Relaxed structures: monolayer BiOBr on Al(111)

The learned potential PET-MAD placed the sheet on the contact. DFT then relaxed the sheet and the contact's outer planes.

The sheet on a slab of the contact (Al60Bi14Br14O14), relaxed in r2SCAN+rVV10:
102
Lattice="3.8985 7.7969 0 -11.6954 3.8985 0 0 0 29.7222" pbc="T T F"
Al 0 0 6.936
Al -4.418 2.079 6.936
Al -1.559 2.339 6.936
Al 1.299 2.599 6.936
Al -8.836 4.158 6.936
Al -5.978 4.418 6.936
Al -3.119 4.678 6.936
Al -0.26 4.938 6.936
Al 2.599 5.198 6.936
Al -7.537 6.757 6.936
Al -4.678 7.017 6.936
Al -1.819 7.277 6.936
Al 1.04 7.537 6.936
Al -6.237 9.356 6.936
Al -3.379 9.616 6.936
Al -2.945 1.386 9.219
Al -0.087 1.646 9.219
Al -7.364 3.465 9.219
Al -4.505 3.725 9.219
Al -1.646 3.985 9.219
Al 1.213 4.245 9.219
Al -8.923 5.804 9.219
Al -6.064 6.064 9.219
Al -3.205 6.324 9.219
Al -0.346 6.584 9.219
Al 2.512 6.844 9.219
Al -7.624 8.403 9.219
Al -4.765 8.663 9.219
Al -1.906 8.923 9.219
Al -6.324 11.002 9.219
Al -1.473 0.693 11.451
Al -5.891 2.772 11.451
Al -3.032 3.032 11.451
Al -0.173 3.292 11.451
Al -10.309 4.851 11.451
Al -7.45 5.111 11.451
Al -4.592 5.371 11.451
Al -1.733 5.631 11.451
Al 1.126 5.891 11.451
Al -9.01 7.45 11.451
Al -6.151 7.71 11.451
Al -3.292 7.97 11.451
Al -0.433 8.23 11.451
Al -7.71 10.049 11.451
Al -4.851 10.309 11.451
Al -4.389 2.087 13.737
Al -1.53 2.35 13.745
Al -11.663 3.906 13.746
Al -8.809 4.168 13.74
Al -5.945 4.422 13.733
Al -3.083 4.692 13.743
Al -0.231 4.956 13.737
Al -10.362 6.51 13.743
Al -7.502 6.761 13.743
Al -4.649 7.021 13.747
Al -1.788 7.289 13.737
Al 1.078 7.544 13.74
Al -9.065 9.104 13.738
Al -6.199 9.366 13.741
Al -3.344 9.63 13.736
Br -11.581 3.984 17.113
Br -7.687 3.987 17.13
Br -3.778 3.992 17.129
Br 0.112 3.992 17.131
Br -7.68 7.874 17.131
Br -3.786 7.878 17.132
Br 0.118 7.883 17.129
Bi -1.834 2.037 18.749
Bi -9.629 5.934 18.749
Bi 2.062 5.935 18.749
Bi -5.732 9.832 18.75
Bi -5.733 2.036 18.753
Bi -5.732 5.935 18.752
Bi -1.835 5.934 18.751
O -3.783 2.037 19.987
O 0.115 2.036 19.987
O -9.632 3.985 19.986
O -5.733 3.984 19.989
O -1.834 3.985 19.988
O -7.683 5.934 19.989
O -3.783 5.935 19.991
O 0.116 5.935 19.989
O -9.631 7.884 19.987
O -5.733 7.884 19.989
O -1.834 7.886 19.989
O 2.065 7.884 19.986
O -7.682 9.834 19.987
O -3.784 9.833 19.987
Bi -11.58 3.986 21.245
Bi -7.682 3.986 21.246
Bi -3.783 3.986 21.247
Bi 0.116 3.985 21.246
Bi -7.683 7.885 21.245
Bi -3.784 7.884 21.247
Bi 0.116 7.884 21.246
Br -5.733 2.036 22.832
Br -1.834 2.036 22.831
Br -9.632 5.934 22.831
Br -5.734 5.934 22.831
Br -1.834 5.935 22.831
Br 2.064 5.935 22.831
Br -5.733 9.833 22.831

The sheet on a slab of the contact (Al75Bi14Br14O14), relaxed in r2SCAN+rVV10:
117
Lattice="3.8985 7.7969 0 -11.6954 3.8985 0 0 0 32.0129" pbc="T T F"
Al -1.473 0.693 6.846
Al -5.891 2.772 6.846
Al -3.032 3.032 6.846
Al -0.173 3.292 6.846
Al -10.309 4.851 6.846
Al -7.45 5.111 6.846
Al -4.592 5.371 6.846
Al -1.733 5.631 6.846
Al 1.126 5.891 6.846
Al -9.01 7.45 6.846
Al -6.151 7.71 6.846
Al -3.292 7.97 6.846
Al -0.433 8.23 6.846
Al -7.71 10.049 6.846
Al -4.851 10.309 6.846
Al 0 0 9.161
Al -4.418 2.079 9.161
Al -1.559 2.339 9.161
Al 1.299 2.599 9.161
Al -8.836 4.158 9.161
Al -5.978 4.418 9.161
Al -3.119 4.678 9.161
Al -0.26 4.938 9.161
Al 2.599 5.198 9.161
Al -7.537 6.757 9.161
Al -4.678 7.017 9.161
Al -1.819 7.277 9.161
Al 1.04 7.537 9.161
Al -6.237 9.356 9.161
Al -3.379 9.616 9.161
Al -2.945 1.386 11.438
Al -0.087 1.646 11.438
Al -7.364 3.465 11.438
Al -4.505 3.725 11.438
Al -1.646 3.985 11.438
Al 1.213 4.245 11.438
Al -8.923 5.804 11.438
Al -6.064 6.064 11.438
Al -3.205 6.324 11.438
Al -0.346 6.584 11.438
Al 2.512 6.844 11.438
Al -7.624 8.403 11.438
Al -4.765 8.663 11.438
Al -1.906 8.923 11.438
Al -6.324 11.002 11.438
Al -1.473 0.693 13.715
Al -5.891 2.772 13.715
Al -3.032 3.032 13.715
Al -0.173 3.292 13.715
Al -10.309 4.851 13.715
Al -7.45 5.111 13.715
Al -4.592 5.371 13.715
Al -1.733 5.631 13.715
Al 1.126 5.891 13.715
Al -9.01 7.45 13.715
Al -6.151 7.71 13.715
Al -3.292 7.97 13.715
Al -0.433 8.23 13.715
Al -7.71 10.049 13.715
Al -4.851 10.309 13.715
Al -4.402 2.076 16.029
Al -1.546 2.338 16.037
Al -11.681 3.894 16.029
Al -8.829 4.16 16.03
Al -5.957 4.411 16.027
Al -3.094 4.686 16.033
Al -0.247 4.951 16.026
Al -10.38 6.499 16.036
Al -7.517 6.744 16.032
Al -4.666 7.008 16.038
Al -1.804 7.282 16.03
Al 1.065 7.531 16.032
Al -9.078 9.091 16.031
Al -6.211 9.356 16.033
Al -3.359 9.623 16.027
Br -11.587 3.982 19.527
Br -7.692 3.984 19.537
Br -3.786 3.988 19.537
Br 0.107 3.988 19.539
Br -7.687 7.875 19.537
Br -3.792 7.877 19.537
Br 0.112 7.881 19.536
Bi -1.84 2.035 21.148
Bi -9.636 5.933 21.148
Bi -1.841 5.932 21.15
Bi 2.057 5.933 21.148
Bi -5.739 9.831 21.149
Bi -5.738 2.034 21.152
Bi -5.738 5.933 21.15
O -3.789 2.035 22.391
O 0.109 2.034 22.391
O -9.638 3.983 22.39
O -5.739 3.982 22.393
O -1.84 3.983 22.392
O -7.689 5.932 22.392
O -3.79 5.933 22.393
O 0.11 5.933 22.392
O -9.637 7.882 22.39
O -5.739 7.882 22.392
O -1.84 7.883 22.392
O 2.058 7.882 22.39
O -7.688 9.831 22.39
O -3.79 9.831 22.391
Bi -11.586 3.984 23.647
Bi -7.689 3.984 23.648
Bi -3.789 3.984 23.65
Bi 0.11 3.983 23.648
Bi -7.689 7.883 23.647
Bi -3.79 7.882 23.649
Bi 0.11 7.882 23.648
Br -5.739 2.034 25.237
Br -1.84 2.034 25.237
Br -9.638 5.932 25.236
Br -5.739 5.933 25.236
Br -1.84 5.933 25.236
Br 2.058 5.933 25.236
Br -5.739 9.831 25.236
